Relaxed crystal structures

Rb2Mg2HF5 (P4/mmm), relaxed in r2SCAN:
{"group": "P4/mmm", "cell": {"a": 5.753, "c": 4.063}, "sites": [["Rb", "2e", 0, 0.5, 0.5], ["Mg", "1a", 0, 0, 0], ["Mg", "1c", 0.5, 0.5, 0], ["H", "1b", 0, 0, 0.5], ["F", "1d", 0.5, 0.5, 0.5], ["F", "4j", 0.2504, 0.2504, 0]]}

MgF2 (P42/nmc), relaxed in r2SCAN:
{"group": "P4_2/nmc", "origin": 1, "cell": {"a": 3.47, "c": 5.238}, "sites": [["Mg", "2a", 0, 0, 0], ["F", "4d", 0, 0.5, 0.1676]]}
